Relaxed structures from a DFT study of atomic O adsorbed on bare TiN(111), ending in Ti

They can include metastable forms and reference structures, such as a clean host or a free molecule. Learned potentials proposed many of the starting structures, and made any amorphous part.

A slab (N36O13Ti48, net moment 3.8 μB), relaxed in rev-vdW-DF2 with the first 48 atoms held:
97
Lattice="10.362 0 0 -5.181 8.9737 0 0 0 25.035" pbc="T T F"
O 1.727 0 5.007
O 6.908 0 5.007
O -0.863 1.496 5.007
O 4.317 1.496 5.007
O 1.727 2.991 5.007
O 6.908 2.991 5.007
O -0.863 4.487 5.007
O 4.317 4.487 5.007
O -3.454 5.982 5.007
O 1.727 5.982 5.007
O -0.863 7.479 5.007
O 4.317 7.479 5.007
Ti 3.454 0 5.958
Ti 8.635 0 5.958
Ti 0.863 1.496 5.958
Ti 6.045 1.496 5.958
Ti -1.727 2.991 5.958
Ti 3.454 2.991 5.958
Ti 0.863 4.487 5.958
Ti 6.045 4.487 5.958
Ti -1.727 5.982 5.958
Ti 3.454 5.982 5.958
Ti -4.317 7.479 5.958
Ti 0.863 7.479 5.958
N 0 0 7.18
N 5.181 0 7.18
N 2.591 1.496 7.18
N 7.772 1.496 7.18
N 0 2.991 7.18
N 5.181 2.991 7.18
N -2.591 4.487 7.18
N 2.591 4.487 7.18
N 0 5.982 7.18
N 5.181 5.982 7.18
N -2.591 7.479 7.18
N 2.591 7.479 7.18
Ti 1.727 0 8.401
Ti 6.908 0 8.401
Ti -0.863 1.496 8.401
Ti 4.317 1.496 8.401
Ti 1.727 2.991 8.401
Ti 6.908 2.991 8.401
Ti -0.863 4.487 8.401
Ti 4.317 4.487 8.401
Ti -3.454 5.982 8.401
Ti 1.727 5.982 8.401
Ti -0.863 7.479 8.401
Ti 4.317 7.479 8.401
N 3.455 0.001 9.639
N 0.863 1.497 9.639
N 6.045 1.499 9.639
N -1.725 2.995 9.639
N 3.457 2.997 9.639
N 0.866 4.489 9.639
N 6.045 4.492 9.639
N -1.729 5.985 9.638
N 3.457 5.985 9.639
N -4.317 7.479 9.639
N 0.867 7.481 9.639
N 3.457 8.973 9.638
Ti 0.01 0 10.877
Ti 5.182 0.001 10.881
Ti 2.595 1.502 10.869
Ti 7.776 1.49 10.868
Ti 0 2.993 10.881
Ti 5.191 2.992 10.877
Ti 2.586 4.495 10.878
Ti 7.766 4.479 10.878
Ti -0.007 5.984 10.869
Ti 5.181 5.983 10.888
Ti -2.595 7.487 10.878
Ti 2.587 7.47 10.878
N 1.729 0.004 12.114
N 6.906 0.006 12.106
N -0.861 1.503 12.106
N 4.319 1.493 12.106
N 1.725 2.991 12.106
N 6.912 2.991 12.113
N -0.857 4.488 12.106
N 4.316 4.484 12.105
N -3.447 5.986 12.104
N 1.726 5.986 12.113
N -0.859 7.485 12.106
N 4.317 7.486 12.105
Ti 8.625 0.027 13.193
Ti 0.865 1.48 13.205
Ti 6.045 1.526 13.205
Ti 3.446 2.978 13.193
Ti 8.622 3.012 13.206
Ti 0.889 4.502 13.206
Ti -1.699 5.987 13.193
Ti 0.888 7.477 13.207
Ti -1.74 8.967 13.206
Ti 6.01 4.562 13.292
Ti 3.534 5.99 13.293
Ti 6.009 7.416 13.291
O 5.182 5.984 14.373

A slab (N36O13Ti48, net moment 3.5 μB), relaxed in vdW-DF2 with the first 48 atoms held:
97
Lattice="10.6041 0 0 -5.3021 9.1834 0 0 0 25.62" pbc="T T F"
O 1.768 0 5.124
O 7.069 0 5.124
O -0.883 1.531 5.124
O 4.418 1.531 5.124
O 1.768 3.061 5.124
O 7.069 3.061 5.124
O -0.883 4.592 5.124
O 4.418 4.592 5.124
O -3.535 6.122 5.124
O 1.768 6.122 5.124
O -0.883 7.653 5.124
O 4.418 7.653 5.124
Ti 3.534 0 6.098
Ti 8.837 0 6.098
Ti 0.883 1.531 6.098
Ti 6.186 1.531 6.098
Ti -1.768 3.061 6.098
Ti 3.534 3.061 6.098
Ti 0.883 4.592 6.098
Ti 6.186 4.592 6.098
Ti -1.768 6.122 6.098
Ti 3.534 6.122 6.098
Ti -4.418 7.653 6.098
Ti 0.883 7.653 6.098
N 0 0 7.348
N 5.302 0 7.348
N 2.651 1.531 7.348
N 7.953 1.531 7.348
N 0 3.061 7.348
N 5.302 3.061 7.348
N -2.651 4.592 7.348
N 2.651 4.592 7.348
N 0 6.122 7.348
N 5.302 6.122 7.348
N -2.651 7.653 7.348
N 2.651 7.653 7.348
Ti 1.768 0 8.597
Ti 7.069 0 8.597
Ti -0.883 1.531 8.597
Ti 4.418 1.531 8.597
Ti 1.768 3.061 8.597
Ti 7.069 3.061 8.597
Ti -0.883 4.592 8.597
Ti 4.418 4.592 8.597
Ti -3.535 6.122 8.597
Ti 1.768 6.122 8.597
Ti -0.883 7.653 8.597
Ti 4.418 7.653 8.597
N 3.536 0.001 9.861
N 0.883 1.532 9.861
N 6.186 1.533 9.861
N -1.766 3.065 9.861
N 3.538 3.067 9.86
N 0.886 4.593 9.861
N 6.186 4.596 9.862
N -1.771 6.124 9.86
N 3.538 6.124 9.862
N -4.419 7.652 9.862
N 0.887 7.655 9.861
N 3.538 9.181 9.86
Ti 0.011 -0.001 11.127
Ti 5.303 0 11.135
Ti 2.657 1.539 11.118
Ti 7.959 1.522 11.117
Ti 0 3.062 11.135
Ti 5.314 3.063 11.126
Ti 2.646 4.602 11.127
Ti 7.946 4.582 11.128
Ti -0.011 6.123 11.118
Ti 5.301 6.122 11.146
Ti 2.647 7.642 11.128
Ti -2.658 7.663 11.128
N 1.77 0.005 12.394
N 7.066 0.004 12.389
N -0.881 1.538 12.39
N 4.42 1.527 12.39
N 1.764 3.061 12.39
N 7.073 3.06 12.393
N -0.878 4.591 12.389
N 4.417 4.588 12.386
N -3.528 6.125 12.385
N 1.765 6.125 12.393
N -0.879 7.66 12.39
N 4.417 7.66 12.386
Ti 8.826 0.026 13.497
Ti 0.883 1.506 13.513
Ti 6.186 1.568 13.513
Ti 3.526 3.047 13.497
Ti 8.816 3.086 13.514
Ti 0.916 4.61 13.514
Ti -1.74 6.126 13.497
Ti 0.915 7.647 13.515
Ti -1.788 9.171 13.514
Ti 6.155 4.661 13.618
Ti 3.608 6.13 13.619
Ti 6.154 7.596 13.616
O 5.303 6.123 14.686

A slab (N36O13Ti48, net moment 5.4 μB), relaxed in RPBE with the first 48 atoms held:
97
Lattice="10.4686 0 0 -5.2343 9.066 0 0 0 25.2925" pbc="T T F"
O 1.745 0 5.059
O 6.979 0 5.059
O -0.872 1.512 5.059
O 4.361 1.512 5.059
O 1.745 3.022 5.059
O 6.979 3.022 5.059
O -0.872 4.533 5.059
O 4.361 4.533 5.059
O -3.489 6.044 5.059
O 1.745 6.044 5.059
O -0.872 7.555 5.059
O 4.361 7.555 5.059
Ti 3.489 0 6.02
Ti 8.724 0 6.02
Ti 0.872 1.512 6.02
Ti 6.107 1.512 6.02
Ti -1.745 3.022 6.02
Ti 3.489 3.022 6.02
Ti 0.872 4.533 6.02
Ti 6.107 4.533 6.02
Ti -1.745 6.044 6.02
Ti 3.489 6.044 6.02
Ti -4.361 7.555 6.02
Ti 0.872 7.555 6.02
N 0 0 7.254
N 5.234 0 7.254
N 2.617 1.512 7.254
N 7.852 1.512 7.254
N 0 3.022 7.254
N 5.234 3.022 7.254
N -2.617 4.533 7.254
N 2.617 4.533 7.254
N 0 6.044 7.254
N 5.234 6.044 7.254
N -2.617 7.555 7.254
N 2.617 7.555 7.254
Ti 1.745 0 8.487
Ti 6.979 0 8.487
Ti -0.872 1.512 8.487
Ti 4.361 1.512 8.487
Ti 1.745 3.022 8.487
Ti 6.979 3.022 8.487
Ti -0.872 4.533 8.487
Ti 4.361 4.533 8.487
Ti -3.489 6.044 8.487
Ti 1.745 6.044 8.487
Ti -0.872 7.555 8.487
Ti 4.361 7.555 8.487
N 3.491 0.001 9.738
N 0.872 1.513 9.738
N 6.107 1.514 9.738
N -1.743 3.026 9.738
N 3.493 3.028 9.738
N 0.875 4.535 9.738
N 6.108 4.538 9.739
N -1.748 6.047 9.737
N 3.493 6.046 9.739
N -4.361 7.556 9.739
N 0.876 7.558 9.738
N 3.493 9.065 9.737
Ti 0.012 0 10.99
Ti 5.236 0.001 10.996
Ti 2.622 1.519 10.982
Ti 7.857 1.505 10.98
Ti 0 3.024 10.996
Ti 5.247 3.024 10.99
Ti 2.612 4.544 10.991
Ti 7.845 4.524 10.991
Ti -0.008 6.046 10.981
Ti 5.234 6.044 11.001
Ti 2.614 7.545 10.991
Ti -2.624 7.566 10.991
N 1.748 0.005 12.236
N 6.977 0.006 12.23
N -0.869 1.519 12.231
N 4.364 1.508 12.231
N 1.742 3.023 12.231
N 6.984 3.022 12.234
N -0.865 4.534 12.23
N 4.361 4.531 12.234
N -3.482 6.048 12.233
N 1.743 6.048 12.234
N -0.867 7.562 12.231
N 4.362 7.564 12.234
Ti 8.713 0.031 13.325
Ti 0.874 1.493 13.34
Ti 6.109 1.546 13.34
Ti 3.48 3.006 13.326
Ti 8.707 3.046 13.34
Ti 0.902 4.552 13.341
Ti -1.713 6.05 13.325
Ti 0.902 7.553 13.341
Ti -1.761 9.059 13.341
Ti 6.072 4.612 13.427
Ti 3.573 6.054 13.428
Ti 6.071 7.492 13.425
O 5.235 6.044 14.52
